Relaxed surfaces of BaRu2O6 (P-31m)

Miller indices refer to the conventional cell with roughly a = 5.3 Å, c = 5.5 Å. A slab's termination, or an adsorbate's site, needn't be the most stable one. Unless it was free, the lattice is the bulk crystal's, which may come from another functional.

A (10-11) slab with O added as an adsorbate (3 Ba, 19 O and 6 Ru atoms), relaxed in r2SCAN with the first 18 atoms held:
28
Lattice="5.2478 0 0 2.6239 7.24 0 0 0 25.0855" pbc="T T F"
O 2.788 2.849 6.43
O 4.358 0.417 6.764
Ru 2.774 1.39 7.344
O 4.384 7.033 7.417
Ba 5.303 4.384 7.884
Ru 5.367 0.365 8.346
O 1.083 2.003 8.303
O 7.303 5.788 8.826
O 3.784 1.454 8.888
O 0.654 0.126 10.228
O 4.233 4.679 10.201
Ru 2.604 5.643 10.694
O 1.576 4.007 11.035
Ba 2.616 1.55 11.272
O 6.246 6.312 11.536
Ru 5.226 4.675 11.897
O 4.575 2.944 12.371
O 3.59 5.621 12.395
O 1.564 1.865 13.733
O 5.812 4.552 13.737
Ru 5.214 2.767 14.235
O 4.176 1.121 14.58
Ba 2.574 5.88 14.76
O 3.518 3.395 14.946
O 2.119 0.018 15.506
Ru 2.604 1.726 15.523
O 6.156 2.694 15.859
O 2.949 2.012 17.14

A (10-11) slab with O added as an adsorbate (3 Ba, 19 O and 6 Ru atoms), relaxed in r2SCAN with the first 18 atoms held:
28
Lattice="5.2478 0 0 2.6239 7.24 0 0 0 25.0855" pbc="T T F"
O 2.788 2.849 6.43
O 4.358 0.417 6.764
Ru 2.774 1.39 7.344
O 4.384 7.033 7.417
Ba 5.303 4.384 7.884
Ru 5.367 0.365 8.346
O 1.083 2.003 8.303
O 7.303 5.788 8.826
O 3.784 1.454 8.888
O 0.654 0.126 10.228
O 4.233 4.679 10.201
Ru 2.604 5.643 10.694
O 1.576 4.007 11.035
Ba 2.616 1.55 11.272
O 6.246 6.312 11.536
Ru 5.226 4.675 11.897
O 4.575 2.944 12.371
O 3.59 5.621 12.395
O 1.578 1.748 13.714
O 5.816 4.553 13.729
Ru 5.236 2.75 14.246
O 4.305 1.1 14.493
Ba 2.527 5.856 14.79
O 3.559 3.326 15.129
Ru 2.613 1.716 15.3
O 4.958 6.945 15.691
O 1.022 2.784 15.8
O 2.341 0.61 16.786

A (10-11) slab with O added as an adsorbate (3 Ba, 19 O and 6 Ru atoms), relaxed in r2SCAN with the first 18 atoms held:
28
Lattice="5.2478 0 0 2.6239 7.24 0 0 0 25.0855" pbc="T T F"
O 2.788 2.849 6.43
O 4.358 0.417 6.764
Ru 2.774 1.39 7.344
O 4.384 7.033 7.417
Ba 5.303 4.384 7.884
Ru 5.367 0.365 8.346
O 1.083 2.003 8.303
O 7.303 5.788 8.826
O 3.784 1.454 8.888
O 0.654 0.126 10.228
O 4.233 4.679 10.201
Ru 2.604 5.643 10.694
O 1.576 4.007 11.035
Ba 2.616 1.55 11.272
O 6.246 6.312 11.536
Ru 5.226 4.675 11.897
O 4.575 2.944 12.371
O 3.59 5.621 12.395
O 1.32 1.233 13.565
O 5.849 5.013 13.706
O 3.953 0.727 13.927
Ru 4.994 2.275 14.231
O 5.837 3.996 14.691
Ba 2.736 5.818 14.884
Ru 2.376 1.19 15.07
O 3.327 2.785 15.198
O 5.851 1.707 15.809
O 5.142 6.967 15.987

A (10-11) slab (3 Ba, 18 O and 6 Ru atoms, net moment 2 μB), relaxed in r2SCAN with the first 18 atoms held:
27
Lattice="5.2478 0 0 2.6239 7.24 0 0 0 25.0855" pbc="T T F"
O 2.788 2.849 6.43
O 4.358 0.417 6.764
Ru 2.774 1.39 7.344
O 4.384 7.033 7.417
Ba 5.303 4.384 7.884
Ru 5.367 0.365 8.346
O 1.083 2.003 8.303
O 7.303 5.788 8.826
O 3.784 1.454 8.888
O 0.654 0.126 10.228
O 4.233 4.679 10.201
Ru 2.604 5.643 10.694
O 1.576 4.007 11.035
Ba 2.616 1.55 11.272
O 6.246 6.312 11.536
Ru 5.226 4.675 11.897
O 4.575 2.944 12.371
O 3.59 5.621 12.395
O 1.498 1.78 13.651
O 5.797 4.552 13.744
Ru 5.098 2.782 14.251
O 4.169 1.1 14.49
Ba 2.607 5.907 14.773
O 3.519 3.379 15.097
Ru 2.448 1.657 15.234
O 6.17 2.616 15.842
O 4.74 7.233 15.802

A (10-11) slab with Cl added as an adsorbate (3 Ba, 1 Cl, 18 O and 6 Ru atoms, net moment 1 μB), relaxed in r2SCAN with the first 18 atoms held:
28
Lattice="5.2478 0 0 2.6239 7.24 0 0 0 25.0855" pbc="T T F"
O 2.788 2.849 6.43
O 4.358 0.417 6.764
Ru 2.774 1.39 7.344
O 4.384 7.033 7.417
Ba 5.303 4.384 7.884
Ru 5.367 0.365 8.346
O 1.083 2.003 8.303
O 7.303 5.788 8.826
O 3.784 1.454 8.888
O 0.654 0.126 10.228
O 4.233 4.679 10.201
Ru 2.604 5.643 10.694
O 1.576 4.007 11.035
Ba 2.616 1.55 11.272
O 6.246 6.312 11.536
Ru 5.226 4.675 11.897
O 4.575 2.944 12.371
O 3.59 5.621 12.395
O 1.524 1.768 13.668
O 5.806 4.524 13.737
Ru 5.179 2.728 14.201
O 4.232 1.098 14.483
Ba 2.55 5.842 14.836
O 3.564 3.333 14.998
Ru 2.528 1.637 15.371
O 4.814 7.163 15.501
O 1.073 2.669 15.823
Cl 3.423 1.671 17.5

A (10-11) slab with Cl added as an adsorbate (3 Ba, 1 Cl, 18 O and 6 Ru atoms, net moment 1 μB), relaxed in r2SCAN with the first 18 atoms held:
28
Lattice="5.2478 0 0 2.6239 7.24 0 0 0 25.0855" pbc="T T F"
O 2.788 2.849 6.43
O 4.358 0.417 6.764
Ru 2.774 1.39 7.344
O 4.384 7.033 7.417
Ba 5.303 4.384 7.884
Ru 5.367 0.365 8.346
O 1.083 2.003 8.303
O 7.303 5.788 8.826
O 3.784 1.454 8.888
O 0.654 0.126 10.228
O 4.233 4.679 10.201
Ru 2.604 5.643 10.694
O 1.576 4.007 11.035
Ba 2.616 1.55 11.272
O 6.246 6.312 11.536
Ru 5.226 4.675 11.897
O 4.575 2.944 12.371
O 3.59 5.621 12.395
O 5.823 4.534 13.71
O 1.432 1.539 13.928
Ru 5.143 2.779 14.272
O 4.037 1.223 14.428
Ba 2.503 5.993 14.781
O 3.514 3.518 15.122
Ru 2.515 1.964 15.425
O 6.164 3.007 15.81
O 2.687 1.099 16.815
Cl 7.646 7.207 17.367

A (10-11) slab with Cl added as an adsorbate (3 Ba, 1 Cl, 18 O and 6 Ru atoms, net moment 1 μB), relaxed in r2SCAN with the first 18 atoms held:
28
Lattice="5.2478 0 0 2.6239 7.24 0 0 0 25.0855" pbc="T T F"
O 2.788 2.849 6.43
O 4.358 0.417 6.764
Ru 2.774 1.39 7.344
O 4.384 7.033 7.417
Ba 5.303 4.384 7.884
Ru 5.367 0.365 8.346
O 1.083 2.003 8.303
O 7.303 5.788 8.826
O 3.784 1.454 8.888
O 0.654 0.126 10.228
O 4.233 4.679 10.201
Ru 2.604 5.643 10.694
O 1.576 4.007 11.035
Ba 2.616 1.55 11.272
O 6.246 6.312 11.536
Ru 5.226 4.675 11.897
O 4.575 2.944 12.371
O 3.59 5.621 12.395
O 5.886 4.514 13.673
O 1.536 1.685 13.911
Ru 5.25 2.793 14.249
O 4.106 1.254 14.586
Ba 2.375 6.026 14.751
O 3.519 3.589 14.929
Ru 2.669 2.039 15.573
O 6.192 2.983 15.847
Cl 4.818 6.822 16.228
O 3.088 2.052 17.181
